Relaxed surfaces of Ra2CeOsO6 (P63/mmc)

Miller indices refer to the conventional cell with roughly a = 6.0 Å, c = 20.4 Å. A slab's termination, or an adsorbate's site, needn't be the most stable one. Unless it was free, the lattice is the bulk crystal's, which may come from another functional.

A (11-20) slab with CO added as an adsorbate (1 C, 16 Ce, 97 O, 16 Os and 32 Ra atoms), relaxed in r2SCAN with the first 48 atoms held:
162
Lattice="10.6275 0 0 0 19.9424 0 0 0 28.2792" pbc="T T F"
O 4.404 5.031 7.132
O 6.219 15.002 7.131
O 0.53 2.674 7.226
O 7.83 9.635 7.161
O 10.093 12.645 7.227
O 2.794 19.606 7.161
O 0.671 7.105 7.294
O 9.953 17.076 7.293
Ce 1.729 1.175 8.035
O 3.956 7.623 8
Ce 8.895 11.147 8.035
O 6.667 17.594 8
O 3.825 2.542 8.136
O 6.798 12.513 8.134
Ra 8.731 7.342 8.209
Ra 1.893 17.313 8.208
Ra 5.171 0.017 8.342
Ra 1.755 4.843 8.266
O 6.72 5.014 8.298
Ce 1.674 8.537 8.277
Ra 5.453 9.988 8.342
Ra 8.868 14.815 8.266
O 3.903 14.985 8.298
Ce 8.95 18.508 8.277
Ra 8.846 2.849 8.459
Os 5.099 3.821 8.53
Os 5.141 6.272 8.472
O 10.519 9.697 8.518
Ra 1.777 12.82 8.459
Os 5.525 13.792 8.528
Os 5.483 16.243 8.471
O 0.105 19.668 8.518
O 7.934 0.267 9.342
O 2.69 10.237 9.343
O 6.087 7.559 9.679
O 4.536 17.53 9.678
O 5.947 2.528 9.801
O 4.676 12.499 9.799
O 9.917 4.994 9.899
O 0.706 14.966 9.899
O 2.767 0.202 10.023
O 7.857 10.173 10.023
O 0.887 2.51 10.059
O 5.134 5.08 10.059
O 1.132 7.428 10.139
O 9.736 12.482 10.059
O 5.491 15.051 10.058
O 9.49 17.399 10.139
Ra 0.057 0.029 11.33
Ce 7.097 1.271 11.275
O 8.997 2.594 11.294
Os 0.104 3.704 11.329
O 1.78 4.927 11.347
Os 0.141 6.225 11.334
O 9.09 7.413 11.289
Ra 10.569 10.001 11.33
Ce 3.526 11.243 11.276
O 1.626 12.566 11.294
Os 10.52 13.676 11.329
O 8.844 14.898 11.348
Os 10.483 16.197 11.334
O 1.534 17.383 11.289
Ce 7.118 8.684 11.367
O 5.191 9.844 11.401
Ce 3.506 18.653 11.368
O 5.432 19.815 11.401
Ra 3.538 2.621 11.468
Ra 7.304 4.969 11.521
Ra 3.663 7.207 11.544
Ra 7.084 12.594 11.469
Ra 3.322 14.939 11.525
Ra 6.96 17.176 11.544
O 9.886 4.985 12.665
O 2.532 9.912 12.702
O 0.738 14.957 12.666
O 8.093 19.885 12.702
O 0.89 2.573 12.828
O 9.734 12.545 12.828
O 0.944 7.269 12.857
O 6.259 7.27 12.927
O 4.367 17.239 12.926
O 9.681 17.241 12.856
O 6.205 2.569 12.957
O 4.42 12.543 12.956
O 4.576 4.984 13.109
O 7.843 9.916 13.079
O 6.051 14.955 13.116
O 2.777 19.884 13.08
Ra 8.978 7.209 14.234
Ra 1.645 17.177 14.24
Ra 8.856 2.617 14.307
Ra 1.987 4.968 14.256
Ra 1.771 12.595 14.314
Ra 8.635 14.94 14.258
Os 5.414 3.703 14.449
O 7.091 4.924 14.423
Os 5.453 6.223 14.444
Ce 1.805 8.683 14.418
O 10.501 9.838 14.38
O 3.53 14.896 14.438
Os 5.168 16.195 14.449
Ce 8.819 18.654 14.415
O 0.117 19.817 14.382
Ra 5.367 0.029 14.455
Ce 1.786 1.272 14.51
O 3.681 2.596 14.485
O 3.778 7.41 14.493
Ra 5.255 9.999 14.453
Ce 8.84 11.243 14.507
O 6.942 12.566 14.487
Os 5.207 13.675 14.454
O 6.846 17.384 14.492
O 6.446 7.417 15.648
O 4.177 17.398 15.643
O 6.191 2.511 15.73
O 10.439 5.079 15.715
O 4.43 12.478 15.725
O 0.176 15.048 15.724
O 8.08 0.203 15.759
O 2.534 10.185 15.754
O 4.593 4.993 15.875
O 6.019 14.966 15.884
O 0.63 2.525 15.981
O 9.991 12.495 15.985
O 0.774 7.556 16.102
O 9.847 17.526 16.103
O 2.619 0.262 16.438
O 7.997 10.238 16.44
Os 10.405 3.82 17.247
Ra 3.527 2.876 17.338
Os 10.448 6.271 17.303
O 5.199 9.681 17.262
Ra 7.088 12.819 17.324
Os 0.211 13.789 17.255
Os 0.168 16.241 17.311
O 5.422 19.662 17.266
Ra 10.484 0.017 17.438
Ra 0.137 9.985 17.44
Ra 7.069 4.846 17.467
O 1.397 5.013 17.475
Ce 6.987 8.535 17.506
Ra 3.554 14.808 17.52
O 9.217 14.983 17.485
Ce 3.634 18.508 17.505
O 9.132 2.54 17.641
Ra 3.419 7.305 17.592
Ra 7.201 17.314 17.57
Ce 7.039 1.177 17.748
Ce 3.577 11.133 17.747
O 1.482 12.51 17.655
O 9.267 7.625 17.774
O 1.352 17.593 17.778
O 6.003 7.097 18.504
O 4.634 17.073 18.488
O 5.847 2.68 18.575
O 9.709 5.031 18.642
O 2.515 9.62 18.617
O 4.776 12.63 18.557
O 8.105 19.613 18.62
O 0.905 15.002 18.652
C 4.516 4.851 19.949
O 4.964 4.855 20.983

A (11-20) slab with CO added as an adsorbate (1 C, 16 Ce, 97 O, 16 Os and 32 Ra atoms), relaxed in r2SCAN with the first 48 atoms held:
162
Lattice="10.6275 0 0 0 19.9424 0 0 0 28.2792" pbc="T T F"
O 4.404 5.031 7.132
O 6.219 15.002 7.131
O 0.53 2.674 7.226
O 7.83 9.635 7.161
O 10.093 12.645 7.227
O 2.794 19.606 7.161
O 0.671 7.105 7.294
O 9.953 17.076 7.293
Ce 1.729 1.175 8.035
O 3.956 7.623 8
Ce 8.895 11.147 8.035
O 6.667 17.594 8
O 3.825 2.542 8.136
O 6.798 12.513 8.134
Ra 8.731 7.342 8.209
Ra 1.893 17.313 8.208
Ra 5.171 0.017 8.342
Ra 1.755 4.843 8.266
O 6.72 5.014 8.298
Ce 1.674 8.537 8.277
Ra 5.453 9.988 8.342
Ra 8.868 14.815 8.266
O 3.903 14.985 8.298
Ce 8.95 18.508 8.277
Ra 8.846 2.849 8.459
Os 5.099 3.821 8.53
Os 5.141 6.272 8.472
O 10.519 9.697 8.518
Ra 1.777 12.82 8.459
Os 5.525 13.792 8.528
Os 5.483 16.243 8.471
O 0.105 19.668 8.518
O 7.934 0.267 9.342
O 2.69 10.237 9.343
O 6.087 7.559 9.679
O 4.536 17.53 9.678
O 5.947 2.528 9.801
O 4.676 12.499 9.799
O 9.917 4.994 9.899
O 0.706 14.966 9.899
O 2.767 0.202 10.023
O 7.857 10.173 10.023
O 0.887 2.51 10.059
O 5.134 5.08 10.059
O 1.132 7.428 10.139
O 9.736 12.482 10.059
O 5.491 15.051 10.058
O 9.49 17.399 10.139
Ra 0.056 0.025 11.336
Ce 7.109 1.259 11.27
O 8.987 2.594 11.293
Os 0.096 3.703 11.332
O 1.766 4.924 11.332
Os 0.136 6.226 11.338
O 9.086 7.41 11.296
Ra 10.565 10.001 11.331
Ce 3.528 11.244 11.276
O 1.632 12.566 11.292
Os 10.526 13.676 11.329
O 8.85 14.9 11.344
Os 10.493 16.197 11.333
O 1.546 17.383 11.29
Ra 3.501 2.627 11.428
Ce 7.116 8.688 11.369
O 5.198 9.852 11.401
Ce 3.511 18.651 11.364
O 5.432 19.835 11.387
Ra 7.32 4.975 11.495
Ra 3.639 7.19 11.547
Ra 7.087 12.597 11.47
Ra 3.33 14.941 11.53
Ra 6.969 17.177 11.546
O 9.879 4.989 12.672
O 2.521 9.904 12.687
O 0.754 14.956 12.661
O 8.078 19.853 12.666
O 0.884 2.585 12.83
O 9.749 12.538 12.826
O 6.137 2.61 12.948
O 0.931 7.266 12.871
O 6.239 7.273 12.918
O 9.712 17.247 12.855
O 4.381 17.252 12.933
O 4.421 12.542 12.956
O 4.522 5.001 13.105
O 7.854 9.912 13.079
O 6.055 14.952 13.105
O 2.753 19.886 13.058
Ra 8.981 7.212 14.286
Ra 1.788 12.612 14.32
Ra 8.652 14.938 14.257
Ra 1.68 17.184 14.262
O 3.726 2.626 14.419
Os 5.386 3.701 14.406
O 7.017 4.881 14.376
Ra 1.836 4.951 14.359
Os 5.428 6.237 14.424
Ce 1.819 8.692 14.412
O 10.499 9.808 14.415
O 3.546 14.904 14.443
Os 5.193 16.193 14.45
Ce 8.832 18.649 14.418
O 0.077 19.888 14.398
Ce 1.796 1.26 14.504
Ra 8.897 2.627 14.452
O 3.786 7.43 14.495
Ra 5.273 10.011 14.458
Ce 8.851 11.246 14.51
O 6.955 12.567 14.478
Os 5.221 13.674 14.452
O 6.876 17.362 14.481
Ra 5.372 19.938 14.485
O 6.436 7.403 15.624
O 7.985 0.135 15.721
O 6.156 2.539 15.69
O 2.553 10.19 15.733
O 4.447 12.48 15.725
O 0.198 15.067 15.718
O 4.235 17.401 15.658
O 4.616 4.942 15.823
O 10.013 4.967 15.871
O 6.047 14.956 15.876
O 0.839 2.523 16.031
O 10.006 12.513 15.974
O 9.899 17.554 16.11
O 0.87 7.528 16.16
O 2.686 0.191 16.325
O 8.01 10.265 16.428
O 1.591 5.034 17.095
Os 0.237 13.804 17.246
O 9.025 2.556 17.281
Os 10.506 6.25 17.283
O 5.229 9.687 17.254
Ra 7.11 12.828 17.328
Os 0.207 16.255 17.31
O 5.408 19.745 17.326
Ra 3.633 2.756 17.377
Ra 7.121 4.835 17.441
Ra 0.15 10 17.433
Ra 10.554 0.053 17.492
Os 0.044 3.721 17.451
Ce 7.032 8.534 17.508
Ra 3.589 14.815 17.531
O 9.249 15.004 17.485
Ce 3.69 18.511 17.533
Ra 3.482 7.306 17.572
O 1.506 12.518 17.634
Ra 7.273 17.34 17.596
O 9.284 7.65 17.674
Ce 3.604 11.13 17.744
Ce 7.152 1.212 17.751
O 1.4 17.594 17.786
O 9.532 5.085 18.467
O 6.039 7.116 18.491
O 4.703 17.069 18.489
O 5.962 2.703 18.557
O 2.532 9.614 18.594
O 4.798 12.63 18.556
O 0.939 15.004 18.645
O 8.203 19.603 18.609
C 0.819 2.96 18.886
O 1.478 2.44 19.73

A (11-20) slab (16 Ce, 96 O, 16 Os and 32 Ra atoms, net moment 2 μB), relaxed in r2SCAN with the first 48 atoms held:
160
Lattice="10.6275 0 0 0 19.9424 0 0 0 28.2792" pbc="T T F"
O 4.404 5.031 7.132
O 6.219 15.002 7.131
O 0.53 2.674 7.226
O 7.83 9.635 7.161
O 10.093 12.645 7.227
O 2.794 19.606 7.161
O 0.671 7.105 7.294
O 9.953 17.076 7.293
Ce 1.729 1.175 8.035
O 3.956 7.623 8
Ce 8.895 11.147 8.035
O 6.667 17.594 8
O 3.825 2.542 8.136
O 6.798 12.513 8.134
Ra 8.731 7.342 8.209
Ra 1.893 17.313 8.208
Ra 5.171 0.017 8.342
Ra 1.755 4.843 8.266
O 6.72 5.014 8.298
Ce 1.674 8.537 8.277
Ra 5.453 9.988 8.342
Ra 8.868 14.815 8.266
O 3.903 14.985 8.298
Ce 8.95 18.508 8.277
Ra 8.846 2.849 8.459
Os 5.099 3.821 8.53
Os 5.141 6.272 8.472
O 10.519 9.697 8.518
Ra 1.777 12.82 8.459
Os 5.525 13.792 8.528
Os 5.483 16.243 8.471
O 0.105 19.668 8.518
O 7.934 0.267 9.342
O 2.69 10.237 9.343
O 6.087 7.559 9.679
O 4.536 17.53 9.678
O 5.947 2.528 9.801
O 4.676 12.499 9.799
O 9.917 4.994 9.899
O 0.706 14.966 9.899
O 2.767 0.202 10.023
O 7.857 10.173 10.023
O 0.887 2.51 10.059
O 5.134 5.08 10.059
O 1.132 7.428 10.139
O 9.736 12.482 10.059
O 5.491 15.051 10.058
O 9.49 17.399 10.139
Ra 0.055 0.026 11.333
Ce 7.113 1.265 11.276
O 8.989 2.587 11.306
Os 0.094 3.706 11.335
O 1.766 4.925 11.337
Os 0.129 6.229 11.33
O 9.078 7.419 11.268
Ra 10.565 9.999 11.327
Ce 3.521 11.242 11.276
O 1.625 12.566 11.293
Os 10.521 13.677 11.33
O 8.848 14.904 11.348
Os 10.49 16.198 11.334
O 1.544 17.388 11.293
Ra 3.506 2.626 11.439
Ce 7.107 8.69 11.362
O 5.183 9.846 11.381
Ce 3.514 18.651 11.365
O 5.431 19.843 11.391
Ra 7.312 4.987 11.504
Ra 3.638 7.199 11.54
Ra 7.084 12.587 11.473
Ra 3.328 14.935 11.531
Ra 6.971 17.172 11.546
O 9.844 4.984 12.63
O 2.53 9.917 12.705
O 0.747 14.958 12.663
O 8.075 19.841 12.668
O 0.925 7.277 12.836
O 9.738 12.55 12.831
O 0.879 2.593 12.867
O 6.206 7.271 12.9
O 9.702 17.246 12.857
O 4.384 17.252 12.931
O 6.169 2.592 12.991
O 7.81 9.97 13.049
O 4.414 12.546 12.958
O 4.559 4.957 13.108
O 6.055 14.951 13.114
O 2.782 19.908 13.064
Ra 1.877 4.982 14.331
Ra 8.932 7.331 14.257
Ra 1.767 12.584 14.318
Ra 8.645 14.94 14.265
Ra 1.663 17.162 14.256
Os 5.417 3.692 14.448
O 7.023 4.892 14.409
Os 5.417 6.228 14.422
Ce 1.794 8.668 14.419
O 10.479 9.824 14.398
O 3.535 14.91 14.443
Os 5.186 16.194 14.449
Ce 8.832 18.656 14.414
O 0.118 19.842 14.392
Ra 5.395 0.012 14.484
Ce 1.806 1.241 14.513
O 3.754 2.597 14.484
Ra 8.93 2.742 14.459
O 3.762 7.394 14.468
Ra 5.231 10.007 14.455
Ce 8.83 11.251 14.507
O 6.936 12.57 14.495
Os 5.205 13.676 14.457
O 6.872 17.371 14.491
O 10.174 5.421 15.433
O 6.352 7.438 15.603
O 4.223 17.407 15.65
O 6.219 2.555 15.744
O 4.423 12.485 15.729
O 0.195 14.998 15.726
O 8.056 0.167 15.759
O 2.517 10.196 15.755
O 4.646 4.934 15.861
O 6.025 14.959 15.886
O 9.984 12.462 15.997
O 0.781 2.446 16.145
O 0.899 7.504 16.101
O 9.884 17.494 16.08
O 2.653 0.186 16.349
O 7.993 10.218 16.414
Os 10.518 6.079 17.197
O 1.563 4.88 17.3
O 5.199 9.683 17.266
Ra 7.047 12.763 17.327
Os 0.201 13.743 17.269
Os 0.187 16.198 17.305
O 5.38 19.745 17.318
Ra 3.643 2.771 17.373
O 9.089 7.352 17.416
Ra 0.113 9.877 17.414
Os 0.01 3.619 17.488
Ce 6.986 8.493 17.484
Ra 3.55 14.781 17.533
O 9.221 14.959 17.477
Ce 3.67 18.482 17.516
Ra 10.516 19.892 17.473
O 9.101 2.499 17.592
Ra 7.258 4.845 17.59
Ra 3.422 7.257 17.573
Ra 7.243 17.26 17.564
O 1.43 12.442 17.704
Ce 7.119 1.157 17.801
Ce 3.544 11.085 17.759
O 1.395 17.537 17.762
O 6.009 7.053 18.483
O 4.679 17.041 18.479
O 5.966 2.681 18.602
O 2.484 9.554 18.607
O 4.735 12.598 18.562
O 8.149 19.528 18.628
O 9.931 5.021 18.711
O 0.902 14.965 18.66

A (11-20) slab with H2O added as an adsorbate (16 Ce, 2 H, 97 O, 16 Os and 32 Ra atoms), relaxed in r2SCAN with the first 48 atoms held:
163
Lattice="10.6275 0 0 0 19.9424 0 0 0 28.2792" pbc="T T F"
O 4.404 5.031 7.132
O 6.219 15.002 7.131
O 0.53 2.674 7.226
O 7.83 9.635 7.161
O 10.093 12.645 7.227
O 2.794 19.606 7.161
O 0.671 7.105 7.294
O 9.953 17.076 7.293
Ce 1.729 1.175 8.035
O 3.956 7.623 8
Ce 8.895 11.147 8.035
O 6.667 17.594 8
O 3.825 2.542 8.136
O 6.798 12.513 8.134
Ra 8.731 7.342 8.209
Ra 1.893 17.313 8.208
Ra 5.171 0.017 8.342
Ra 1.755 4.843 8.266
O 6.72 5.014 8.298
Ce 1.674 8.537 8.277
Ra 5.453 9.988 8.342
Ra 8.868 14.815 8.266
O 3.903 14.985 8.298
Ce 8.95 18.508 8.277
Ra 8.846 2.849 8.459
Os 5.099 3.821 8.53
Os 5.141 6.272 8.472
O 10.519 9.697 8.518
Ra 1.777 12.82 8.459
Os 5.525 13.792 8.528
Os 5.483 16.243 8.471
O 0.105 19.668 8.518
O 7.934 0.267 9.342
O 2.69 10.237 9.343
O 6.087 7.559 9.679
O 4.536 17.53 9.678
O 5.947 2.528 9.801
O 4.676 12.499 9.799
O 9.917 4.994 9.899
O 0.706 14.966 9.899
O 2.767 0.202 10.023
O 7.857 10.173 10.023
O 0.887 2.51 10.059
O 5.134 5.08 10.059
O 1.132 7.428 10.139
O 9.736 12.482 10.059
O 5.491 15.051 10.058
O 9.49 17.399 10.139
Ra 0.052 0.026 11.326
Ce 7.099 1.272 11.27
O 8.995 2.593 11.293
Os 0.101 3.706 11.327
O 1.778 4.926 11.344
Os 0.14 6.227 11.334
O 9.089 7.414 11.291
Ra 10.56 10.004 11.34
Ce 3.524 11.237 11.277
O 1.629 12.567 11.294
Os 10.521 13.674 11.331
O 8.846 14.9 11.343
Os 10.488 16.195 11.33
O 1.543 17.383 11.289
Ce 7.118 8.686 11.372
O 5.187 9.84 11.395
Ce 3.506 18.658 11.365
O 5.431 19.81 11.401
Ra 3.54 2.634 11.464
Ra 7.303 4.974 11.522
Ra 3.663 7.213 11.546
Ra 7.09 12.581 11.474
Ra 3.331 14.932 11.523
Ra 6.971 17.173 11.534
O 9.883 4.985 12.663
O 2.521 9.899 12.688
O 0.751 14.957 12.659
O 8.083 19.879 12.703
O 0.885 2.574 12.823
O 9.737 12.547 12.836
O 0.94 7.268 12.856
O 6.258 7.267 12.926
O 9.692 17.241 12.852
O 6.196 2.56 12.951
O 4.419 12.529 12.966
O 4.367 17.258 12.971
O 4.571 4.98 13.107
O 7.833 9.938 13.075
O 6.045 14.956 13.095
O 2.784 19.882 13.084
Ra 8.973 7.214 14.247
Ra 8.654 14.927 14.249
Ra 1.651 17.155 14.228
Ra 8.844 2.626 14.311
Ra 1.987 4.979 14.256
Ra 1.781 12.604 14.316
Ra 5.392 0.039 14.426
Os 5.408 3.695 14.447
O 7.085 4.909 14.423
Os 5.453 6.216 14.445
Ce 1.796 8.685 14.417
O 10.474 9.822 14.39
O 3.556 14.899 14.42
Os 5.188 16.188 14.445
Ce 8.823 18.649 14.417
O 0.118 19.811 14.367
Ce 1.77 1.28 14.489
O 3.671 2.59 14.484
O 3.776 7.405 14.491
Ra 5.262 9.998 14.46
Ce 8.823 11.248 14.541
O 6.953 12.581 14.485
Os 5.223 13.668 14.45
O 6.856 17.377 14.468
O 6.465 7.391 15.641
O 6.182 2.495 15.718
O 10.44 5.059 15.716
O 2.501 10.213 15.723
O 4.461 12.499 15.75
O 0.217 15.046 15.698
O 4.224 17.334 15.745
O 8.079 0.207 15.753
O 6.064 14.976 15.839
O 4.598 4.981 15.88
O 0.61 2.507 15.978
O 10.014 12.495 16.006
O 0.775 7.536 16.096
O 9.868 17.52 16.091
O 7.961 10.213 16.431
O 2.588 0.287 16.452
O 5.104 9.532 17.201
Os 0.277 13.793 17.241
Ra 3.527 2.85 17.321
Os 10.402 3.804 17.251
Os 10.452 6.252 17.3
Os 0.238 16.25 17.28
O 5.351 19.672 17.26
Ra 10.465 0.028 17.44
Ra 0.11 9.974 17.44
Ce 3.591 18.552 17.44
Ra 7.073 4.832 17.507
O 1.405 4.986 17.472
Ce 6.957 8.522 17.509
Ra 7.112 12.966 17.472
O 9.311 15 17.491
Ra 3.405 7.267 17.596
Ra 3.683 14.733 17.616
Ra 7.275 17.215 17.602
Ce 7.031 1.156 17.749
O 9.12 2.534 17.652
O 9.251 7.597 17.745
Ce 3.559 11.051 17.74
O 1.512 12.499 17.673
O 1.389 17.642 17.744
O 5.994 7.067 18.501
O 5.842 2.656 18.552
O 2.458 9.542 18.597
O 4.78 12.414 18.624
O 1.015 15.025 18.608
O 8.091 19.598 18.623
O 9.722 5.019 18.65
O 4.53 17.167 18.86
O 6.22 15.131 18.997
H 5.133 16.49 19.246
H 6.205 14.75 19.881

A (11-20) slab with H2O added as an adsorbate (16 Ce, 2 H, 97 O, 16 Os and 32 Ra atoms), relaxed in r2SCAN with the first 48 atoms held:
163
Lattice="10.6275 0 0 0 19.9424 0 0 0 28.2792" pbc="T T F"
O 4.404 5.031 7.132
O 6.219 15.002 7.131
O 0.53 2.674 7.226
O 7.83 9.635 7.161
O 10.093 12.645 7.227
O 2.794 19.606 7.161
O 0.671 7.105 7.294
O 9.953 17.076 7.293
Ce 1.729 1.175 8.035
O 3.956 7.623 8
Ce 8.895 11.147 8.035
O 6.667 17.594 8
O 3.825 2.542 8.136
O 6.798 12.513 8.134
Ra 8.731 7.342 8.209
Ra 1.893 17.313 8.208
Ra 5.171 0.017 8.342
Ra 1.755 4.843 8.266
O 6.72 5.014 8.298
Ce 1.674 8.537 8.277
Ra 5.453 9.988 8.342
Ra 8.868 14.815 8.266
O 3.903 14.985 8.298
Ce 8.95 18.508 8.277
Ra 8.846 2.849 8.459
Os 5.099 3.821 8.53
Os 5.141 6.272 8.472
O 10.519 9.697 8.518
Ra 1.777 12.82 8.459
Os 5.525 13.792 8.528
Os 5.483 16.243 8.471
O 0.105 19.668 8.518
O 7.934 0.267 9.342
O 2.69 10.237 9.343
O 6.087 7.559 9.679
O 4.536 17.53 9.678
O 5.947 2.528 9.801
O 4.676 12.499 9.799
O 9.917 4.994 9.899
O 0.706 14.966 9.899
O 2.767 0.202 10.023
O 7.857 10.173 10.023
O 0.887 2.51 10.059
O 5.134 5.08 10.059
O 1.132 7.428 10.139
O 9.736 12.482 10.059
O 5.491 15.051 10.058
O 9.49 17.399 10.139
Ra 0.056 0.036 11.329
Ce 7.096 1.276 11.28
O 8.996 2.594 11.296
Os 0.102 3.705 11.331
Os 0.132 6.228 11.332
O 9.085 7.412 11.267
Ra 10.561 9.991 11.331
Ce 3.529 11.248 11.269
O 1.63 12.57 11.287
Os 10.52 13.676 11.327
O 8.844 14.896 11.347
Os 10.483 16.197 11.334
O 1.535 17.383 11.291
O 1.77 4.932 11.363
Ce 7.12 8.671 11.366
O 5.193 9.859 11.411
Ce 3.509 18.662 11.368
O 5.438 19.81 11.399
Ra 3.534 2.646 11.488
Ra 7.307 4.968 11.531
Ra 3.649 7.152 11.539
Ra 7.091 12.591 11.464
Ra 3.319 14.954 11.514
Ra 6.963 17.191 11.544
O 9.889 4.988 12.67
O 0.738 14.953 12.668
O 8.087 19.872 12.699
O 0.885 2.568 12.824
O 0.925 7.294 12.841
O 2.545 10.008 12.797
O 9.735 12.536 12.824
O 6.217 7.261 12.884
O 4.428 12.564 12.942
O 4.376 17.24 12.931
O 9.681 17.234 12.856
O 6.194 2.58 12.952
O 4.51 4.967 13.129
O 7.857 9.887 13.101
O 6.066 14.957 13.122
O 2.789 19.874 13.083
Ra 1.652 17.196 14.237
Ra 8.861 2.646 14.333
Ra 1.875 4.962 14.343
Ra 8.959 7.178 14.318
Ra 1.737 12.609 14.275
Ra 8.646 14.941 14.251
O 7.07 4.954 14.437
Os 5.417 6.232 14.419
O 3.743 7.416 14.444
Ce 1.806 8.661 14.404
Ra 5.257 9.979 14.405
Os 5.207 13.679 14.436
O 3.529 14.904 14.41
Os 5.173 16.195 14.448
Ce 8.827 18.656 14.415
O 0.13 19.788 14.378
Ra 5.382 0.046 14.459
Ce 1.789 1.271 14.507
O 3.683 2.585 14.494
Os 5.406 3.714 14.454
O 10.541 9.862 14.452
Ce 8.845 11.234 14.52
O 6.928 12.554 14.494
O 6.849 17.377 14.503
O 6.348 7.499 15.579
O 6.219 2.529 15.716
O 4.358 12.476 15.694
O 0.189 15.04 15.723
O 4.189 17.389 15.656
O 8.091 0.191 15.764
O 10.155 4.943 15.764
O 4.607 5.015 15.876
O 6.028 14.945 15.87
O 0.651 2.498 15.962
O 0.866 7.456 16.022
O 2.568 10.037 15.99
O 9.989 12.515 15.959
O 9.858 17.51 16.108
O 2.631 0.247 16.437
O 8.075 10.295 16.481
O 9.027 7.393 17.242
Os 0.225 13.772 17.246
Ra 3.592 2.857 17.318
Os 10.47 3.765 17.315
O 1.54 4.95 17.328
Os 10.626 6.216 17.331
O 5.249 9.808 17.261
Ra 7.169 12.843 17.323
Os 0.181 16.224 17.312
O 5.424 19.699 17.275
Ce 7.029 8.521 17.447
Ra 10.503 19.94 17.436
Ra 7.207 4.897 17.477
Ra 3.428 7.326 17.541
Ra 0.143 9.86 17.453
Ra 3.553 14.888 17.47
O 9.229 14.965 17.486
Ce 3.654 18.534 17.514
Ce 3.669 11.256 17.598
O 1.495 12.479 17.616
Ra 7.22 17.337 17.573
O 9.168 2.499 17.686
Ce 7.074 1.197 17.767
O 1.382 17.564 17.77
O 6.004 7.113 18.462
O 4.786 12.697 18.509
O 4.658 17.095 18.498
O 5.916 2.71 18.562
O 0.924 14.975 18.648
O 8.123 19.601 18.628
O 9.884 4.95 18.733
O 0.699 7.37 18.831
O 2.587 9.714 18.955
H 0.276 7.041 19.633
H 2.527 9.591 19.905
